Relaxed structures from a DFT study of the aqueous equilibrium [Y(H2O)8]³⁺ + C6H5O7³⁻ ⇌ [Y(C6H5O7)(H2O)5] + 3 H2O; ligand, in any protonation state: citrate

They can include metastable forms and fragments. Learned potentials proposed many of the starting structures.

A dissolved species (6 C, 15 H, 12 O and 1 Y atoms, singlet), relaxed in B3LYP-D4 in a continuum of water:
34
pbc="F F F"
Y -0.361 -1.047 -0.709
O 0.439 0.289 1.094
C 0.843 1.608 0.69
C 0.656 2.554 1.888
C -0.772 2.538 2.457
O -1.266 3.597 2.894
O -1.369 1.402 2.477
C 2.307 1.531 0.248
C 2.64 0.527 -0.862
O 1.759 -0.333 -1.22
O 3.781 0.579 -1.36
C -0.039 2.085 -0.504
O -0.738 1.189 -1.088
O 0.001 3.28 -0.835
H 0.939 3.576 1.613
H 1.332 2.223 2.695
H 2.917 1.251 1.122
H 2.653 2.524 -0.073
O -2.357 -0.563 0.597
O 0.493 -2.496 1.006
O -1.86 -2.995 -0.746
O -1.48 -0.818 -2.824
O 0.713 -2.762 -2.063
H -0.308 0.46 1.749
H -2.766 -1.275 1.113
H -2.251 0.188 1.218
H 0.702 -2.109 1.871
H 0.054 -3.342 1.186
H -2.798 -2.82 -0.924
H -1.627 -3.748 -1.312
H -1.955 0.013 -2.983
H -2.046 -1.527 -3.168
H 0.226 -3.161 -2.801
H 1.538 -2.417 -2.445

A dissolved species (6 C, 17 H, 13 O and 1 Y atoms, singlet), relaxed in B3LYP-D4 in a continuum of water:
37
pbc="F F F"
Y -0.168 -0.674 1.034
O 0.51 1.065 -0.442
C 0.452 0.731 -1.839
C 1.808 0.137 -2.227
C 2.274 -1.068 -1.404
O 1.613 -1.415 -0.368
O 3.311 -1.654 -1.784
C 0.145 2.016 -2.629
C -1.114 2.747 -2.139
O -1.272 2.816 -0.866
O -1.892 3.256 -2.97
C -0.663 -0.328 -2.087
O -1.148 -0.898 -1.053
O -0.999 -0.575 -3.257
H 1.804 -0.15 -3.288
H 2.576 0.92 -2.114
H 0.058 1.79 -3.698
H 0.994 2.708 -2.497
O -0.841 -1.097 3.345
O -2.41 -1.78 1.164
O 1.91 -1.053 2.315
O 0.45 1.343 2.369
O -2.038 0.985 1.141
O 0.12 -3.102 1.125
H -0.117 1.848 -0.35
H -0.331 -0.624 4.021
H -1.772 -0.939 3.567
H -2.44 -2.633 1.623
H -2.641 -1.976 0.241
H 2.573 -1.265 1.636
H 2.263 -0.292 2.801
H -0.329 1.918 2.449
H 1.129 1.898 1.953
H -2.893 0.54 1.039
H -1.99 1.643 0.413
H 1.007 -3.303 0.784
H 0.06 -3.537 1.99

A dissolved species (6 C, 19 H, 14 O and 1 Y atoms, singlet), relaxed in B3LYP-D4 in a continuum of water:
40
pbc="F F F"
Y -0.671 1.451 -0.562
O 0.038 -3.919 1.467
C 0.546 -2.627 1.154
C 1.336 -2.147 2.399
C 1.685 -0.654 2.341
O 2.651 -0.274 1.629
O 0.939 0.136 3.001
C 1.489 -2.681 -0.075
C 0.757 -2.569 -1.405
O -0.208 -3.343 -1.618
O 1.151 -1.669 -2.225
C -0.616 -1.63 0.906
O -0.259 -0.584 0.288
O -1.772 -1.848 1.321
H 0.721 -2.343 3.288
H 2.258 -2.745 2.46
H 2.014 -3.649 -0.033
H 2.241 -1.891 -0.003
O 0.4 2.155 1.446
O 1.727 0.813 -0.93
O -2.506 2.238 -1.978
O 0.426 3.133 -1.88
O -0.769 0.104 -2.522
O -1.628 3.552 0.27
O -2.628 0.688 0.596
H -0.383 -4.27 0.665
H 1.168 2.739 1.358
H 0.671 1.426 2.093
H 2.078 0.562 -0.048
H 1.679 -0.049 -1.407
H -2.721 1.732 -2.777
H -2.515 3.17 -2.25
H 1.396 3.091 -1.875
H 0.192 4.069 -1.781
H -0.757 0.534 -3.391
H -0.08 -0.622 -2.552
H -1.374 3.673 1.2
H -2.591 3.666 0.241
H -3.54 0.839 0.31
H -2.547 -0.259 0.876

A dissolved species (6 C, 13 H, 11 O and 1 Y atoms, singlet), relaxed in B3LYP-D4 in a continuum of water:
31
pbc="F F F"
Y -0.719 0.865 -1.058
O 0.823 0.132 0.557
C 0.735 -1.282 0.807
C 1.617 -1.994 -0.223
C 1.332 -1.705 -1.702
O 0.534 -0.748 -2.016
O 1.916 -2.405 -2.549
C 1.213 -1.539 2.246
C 0.47 -0.695 3.295
O 0.161 0.503 2.953
O 0.236 -1.187 4.417
C -0.743 -1.757 0.643
O -1.537 -0.947 0.047
O -1.061 -2.878 1.063
H 1.565 -3.081 -0.071
H 2.664 -1.699 -0.042
H 2.28 -1.267 2.307
H 1.125 -2.604 2.491
O 0.878 2.618 -1.002
O -1.552 1.902 0.963
O -0.768 1.552 -3.356
O -3.014 1.225 -1.591
H -3.35 0.917 -2.449
H 0.706 3.46 -1.454
H -1.477 2.864 1.061
H 0.049 1.471 -3.875
H -3.682 0.967 -0.936
H 0.619 0.544 1.462
H -1.159 2.405 -3.605
H -1.182 1.519 1.784
H 1.323 2.843 -0.169

A dissolved species with 12 outer waters (6 C, 39 H, 24 O and 1 Y atoms, singlet), relaxed in B3LYP-D4 in a continuum of water:
70
pbc="F F F"
Y 0.3 -0.327 -0.667
O 1.341 1.166 1.094
C 1.393 2.534 0.65
C 1.249 3.452 1.881
C -0.053 3.171 2.64
O -0.824 4.115 2.919
O -0.276 1.944 2.935
C 2.733 2.724 -0.068
C 3 1.645 -1.115
O 2.011 0.947 -1.511
O 4.16 1.489 -1.56
C 0.202 2.813 -0.315
O -0.578 1.828 -0.563
O 0.057 3.96 -0.759
H 1.293 4.502 1.573
H 2.094 3.249 2.558
H 3.553 2.721 0.665
H 2.754 3.703 -0.571
O -1.107 -0.511 1.333
O 1.934 -1.671 0.498
O -0.498 -2.612 -0.56
O -1.658 -0.333 -2.021
O 1.043 -1.204 -2.75
H 0.766 1.184 1.912
H -2.076 -0.663 1.176
H -1.071 0.302 1.867
H 2.659 -1.157 0.938
H 1.463 -2.122 1.246
H -1.441 -2.761 -0.78
H 0.021 -3.345 -0.968
H -2.228 0.452 -2.214
H -2.276 -1.085 -1.881
H 0.675 -1.987 -3.228
H 2.006 -1.153 -2.935
O -3.751 -0.577 0.807
H -3.683 0.39 0.57
H -4.363 -0.633 1.556
O 3.394 -3.214 -1.276
H 3.632 -2.522 -1.93
H 2.918 -2.707 -0.579
O 0.416 -2.473 2.61
H 0.001 -3.348 2.554
H -0.26 -1.847 2.267
O -3.462 3.308 2.582
H -3.418 2.508 3.151
H -2.565 3.697 2.712
O -3.193 -2.411 -1.121
H -3.921 -2.897 -1.534
H -3.585 -1.841 -0.417
O -3.246 1.997 0.187
H -3.349 2.535 1.014
H -2.279 1.97 0.005
O 3.835 -0.972 -2.949
H 4.011 -0.101 -2.515
H 4.361 -0.977 -3.763
O -2.604 1.117 4.121
H -2.764 0.254 3.711
H -1.738 1.417 3.744
O 0.037 -3.419 -4.002
H 0.338 -3.991 -3.257
H -0.931 -3.419 -3.945
O 3.72 -0.063 1.771
H 2.956 0.552 1.721
H 3.798 -0.297 2.709
O 1.08 -4.538 -1.751
H 1.141 -5.458 -1.452
H 1.987 -4.144 -1.646
O -3.367 1.749 -2.548
H -3.567 1.979 -1.614
H -4.198 1.403 -2.909

A dissolved species with 12 outer waters (6 C, 41 H, 25 O and 1 Y atoms, singlet), relaxed in B3LYP-D4 in a continuum of water:
73
pbc="F F F"
Y 0.573 -0.952 0.013
O 1.18 0.973 -1.326
C 1.102 0.774 -2.745
C 2.479 0.285 -3.203
C 2.949 -0.94 -2.422
O 2.11 -1.513 -1.661
O 4.129 -1.344 -2.562
C 0.713 2.111 -3.409
C -0.593 2.682 -2.848
O -0.713 2.719 -1.581
O -1.485 3.077 -3.641
C 0.01 -0.293 -3.059
O -0.603 -0.801 -2.065
O -0.219 -0.57 -4.252
H 2.458 0.029 -4.273
H 3.216 1.093 -3.078
H 0.642 1.985 -4.494
H 1.513 2.839 -3.197
O -0.026 -1.668 2.257
O -1.434 -2.468 -0.063
O 2.772 -1.078 1.098
O 1.16 1.031 1.486
O -1.296 0.591 0.403
O 1.237 -3.357 0.01
H 0.534 1.703 -1.133
H 0.703 -1.546 2.916
H -0.849 -1.282 2.639
H -1.333 -3.272 0.495
H -1.569 -2.778 -0.973
H 3.356 -1.779 0.728
H 2.724 -1.219 2.069
H 0.977 1.958 1.164
H 2.107 1.009 1.689
H -2.181 0.164 0.448
H -1.36 1.277 -0.286
H 2.204 -3.482 -0.042
H 0.893 -3.962 0.691
O -3.937 2.366 -2.675
H -3.072 2.729 -2.99
H -4.117 2.835 -1.846
O 1.386 0.573 5.5
H 0.658 0.918 4.924
H 1.993 1.32 5.615
O -3.622 -0.906 0.533
H -3.788 -0.629 -0.402
H -2.974 -1.636 0.412
O -0.502 1.374 3.682
H 0.087 1.183 2.914
H -1.245 0.74 3.58
O -3.457 -0.319 -2.157
H -3.583 0.642 -2.341
H -2.489 -0.466 -2.164
O 2.177 -1.377 3.801
H 1.988 -0.662 4.466
H 2.435 -2.159 4.312
O 0.58 3.566 0.769
H 0.099 3.472 -0.077
H -0.112 3.76 1.445
O -2.414 -0.601 3.156
H -2.996 -0.581 2.37
H -2.91 -1.072 3.843
O -0.657 -4.294 1.847
H -1.144 -4.827 2.492
H -0.453 -3.434 2.283
O 4.124 -3.039 -0.29
H 4.23 -2.535 -1.134
H 4.996 -3.406 -0.078
O -1.848 1.234 -5.728
H -1.301 0.533 -5.32
H -1.75 1.974 -5.09
O -1.237 3.882 2.83
H -1.065 2.978 3.194
H -2.159 3.864 2.534
